Relaxed structures from a DFT study of one Ru atom on free-standing pristine graphene, at 2% biaxial tension

They can include metastable forms and reference structures, such as a clean host or a free molecule. Learned potentials proposed many of the starting structures, and made any amorphous part.

A slab (C72Ru), relaxed in r2SCAN+rVV10:
73
Lattice="15.0231 0 0 -7.5115 13.0104 0 0 0 14" pbc="T T F"
C 13.787 0.698 6.149
C 0.029 1.428 6.148
C 12.522 1.428 6.149
C 0.029 2.889 6.149
C 12.522 2.889 6.15
C -1.236 3.62 6.149
C 1.288 0.701 6.16
C 3.776 0.711 6.159
C 6.275 0.713 6.161
C 8.775 0.711 6.161
C 11.263 0.701 6.162
C 2.527 1.431 6.159
C 5.027 1.436 6.16
C 7.524 1.436 6.161
C 10.024 1.431 6.161
C 2.527 2.886 6.159
C 5.027 2.881 6.16
C 7.524 2.881 6.161
C 10.024 2.886 6.161
C 1.288 3.616 6.161
C 3.776 3.606 6.16
C 6.275 3.604 6.161
C 8.775 3.606 6.161
C 11.263 3.616 6.162
C -1.236 5.073 6.162
C 1.275 5.054 6.16
C 3.774 5.051 6.16
C 6.275 5.051 6.161
C 8.777 5.051 6.161
C 11.276 5.054 6.161
C -2.488 5.781 6.161
C 0.016 5.781 6.16
C 2.524 5.775 6.16
C 5.026 5.774 6.161
C 7.525 5.774 6.161
C 10.027 5.775 6.161
C -2.488 7.223 6.161
C 0.016 7.223 6.161
C 2.521 7.221 6.161
C 5.025 7.217 6.161
C 7.526 7.217 6.161
C 10.03 7.221 6.161
C -3.742 7.944 6.161
C -1.236 7.944 6.161
C 1.269 7.944 6.161
C 3.771 7.941 6.161
C 6.275 7.939 6.161
C 8.779 7.941 6.161
C -3.74 9.386 6.161
C -1.236 9.389 6.161
C 1.268 9.386 6.161
C 3.77 9.384 6.161
C 6.275 9.384 6.16
C 8.781 9.384 6.16
C -4.991 10.106 6.16
C -2.487 10.11 6.161
C 0.014 10.11 6.161
C 2.518 10.106 6.161
C 5.023 10.105 6.16
C 7.528 10.105 6.16
C 5.024 11.546 6.16
C 7.527 11.546 6.159
C -4.988 11.552 6.159
C -2.486 11.554 6.161
C 0.014 11.554 6.161
C 2.516 11.552 6.161
C -6.236 12.273 6.159
C -3.738 12.276 6.16
C -1.236 12.276 6.161
C 1.265 12.276 6.161
C 3.764 12.273 6.16
C 6.275 12.254 6.161
Ru -1.235 2.158 7.852

A slab (C72Ru, net moment 2 μB), relaxed in r2SCAN+rVV10:
73
Lattice="15.0231 0 0 -7.5115 13.0104 0 0 0 14" pbc="T T F"
Ru 7.464 12.93 6.119
C 7.154 11.045 6.372
C 5.986 11.719 6.372
C 7.44 9.91 7.089
C 4.86 11.399 7.089
C 13.905 0.947 7.339
C -6.135 12.517 7.339
C 6.189 9.268 7.428
C 8.746 9.35 7.384
C 4.93 9.995 7.428
C 3.722 12.251 7.384
C 11.307 0.696 7.457
C 12.573 1.46 7.494
C -5.053 10.141 7.457
C -5.024 11.62 7.493
C 10.059 1.431 7.602
C 8.762 7.931 7.594
C -3.792 9.428 7.602
C 2.485 11.554 7.594
C 8.792 0.72 7.659
C 1.359 0.883 7.676
C 7.543 1.451 7.725
C 0.083 1.62 7.676
C 10.052 2.883 7.675
C 12.553 2.91 7.679
C 8.797 3.606 7.726
C 11.294 3.619 7.7
C 8.787 5.048 7.735
C 11.282 5.069 7.729
C 10.029 5.781 7.718
C 7.51 7.195 7.675
C 10.018 7.227 7.67
C -2.518 7.259 7.726
C 6.233 7.881 7.679
C -3.774 7.975 7.659
C 3.706 9.34 7.679
C -1.278 9.423 7.725
C -2.532 10.148 7.675
C -0.024 10.135 7.734
C 2.474 10.103 7.675
C -2.515 11.592 7.699
C -0.01 11.577 7.717
C -3.759 12.327 7.679
C -1.253 12.306 7.728
C 1.248 12.29 7.669
C 6.288 0.739 7.75
C 3.796 0.771 7.761
C 5.048 1.473 7.792
C 2.594 1.557 7.794
C 5.044 2.912 7.832
C 7.544 2.891 7.75
C 0.049 3.026 7.794
C 6.294 3.618 7.805
C -1.232 3.675 7.762
C -1.251 5.109 7.792
C 6.28 5.054 7.809
C -2.506 5.816 7.751
C -0.002 5.826 7.832
C 5.02 5.773 7.847
C 7.529 5.767 7.752
C 2.487 7.235 7.846
C 4.99 7.194 7.804
C -0.016 7.261 7.805
C 3.733 7.92 7.804
C -1.271 7.98 7.75
C 1.235 7.966 7.809
C 1.227 9.405 7.751
C 2.558 2.975 7.866
C 1.296 3.704 7.866
C 3.799 3.658 7.874
C 1.267 5.121 7.874
C 3.773 5.084 7.881
C 2.514 5.811 7.881

A slab (C72Ru), relaxed in r2SCAN+rVV10:
73
Lattice="15.0231 0 0 -7.5115 13.0104 0 0 0 14" pbc="T T F"
C 1.264 0.73 6.149
C 13.757 0.73 6.15
C -0.001 1.461 6.149
C -6.247 12.279 6.15
C 3.762 0.727 6.161
C 6.262 0.722 6.164
C 8.759 0.722 6.164
C 11.259 0.727 6.163
C 5.011 1.447 6.162
C 7.51 1.445 6.164
C 10.01 1.448 6.164
C 2.523 1.457 6.161
C 12.498 1.457 6.163
C -0.001 2.914 6.161
C 2.51 2.895 6.161
C 5.009 2.892 6.163
C 7.51 2.892 6.165
C 10.012 2.892 6.164
C 12.511 2.895 6.162
C -1.253 3.623 6.161
C 1.251 3.622 6.161
C 3.759 3.617 6.163
C 6.261 3.615 6.165
C 8.76 3.615 6.165
C 11.262 3.616 6.163
C -1.253 5.064 6.163
C 1.251 5.064 6.163
C 3.756 5.062 6.164
C 6.26 5.058 6.166
C 8.761 5.058 6.165
C 11.265 5.062 6.164
C -2.507 5.785 6.164
C -0.001 5.785 6.163
C 2.504 5.785 6.164
C 5.006 5.782 6.166
C 7.51 5.78 6.166
C 10.014 5.782 6.165
C -2.505 7.227 6.165
C -0.001 7.23 6.165
C 2.503 7.228 6.166
C 5.005 7.225 6.166
C 7.51 7.225 6.165
C 10.016 7.225 6.165
C -3.755 7.947 6.164
C 3.753 7.948 6.166
C 6.258 7.946 6.165
C 8.763 7.946 6.164
C -1.252 7.951 6.165
C 1.249 7.951 6.166
C -3.753 9.393 6.163
C -1.251 9.395 6.165
C 1.249 9.395 6.166
C 3.751 9.393 6.165
C 6.259 9.387 6.164
C 8.762 9.387 6.163
C -5.001 10.114 6.163
C -2.503 10.117 6.164
C -0.001 10.117 6.165
C 2.5 10.117 6.165
C 4.999 10.115 6.164
C 7.51 10.095 6.164
C 7.51 11.549 6.151
C -4.988 11.553 6.162
C -2.501 11.562 6.163
C -0.001 11.565 6.165
C 2.499 11.562 6.165
C 4.986 11.553 6.164
C -3.749 12.283 6.161
C -1.25 12.287 6.164
C 1.247 12.288 6.165
C 3.747 12.283 6.164
C 6.245 12.279 6.151
Ru 0.001 0.003 7.851
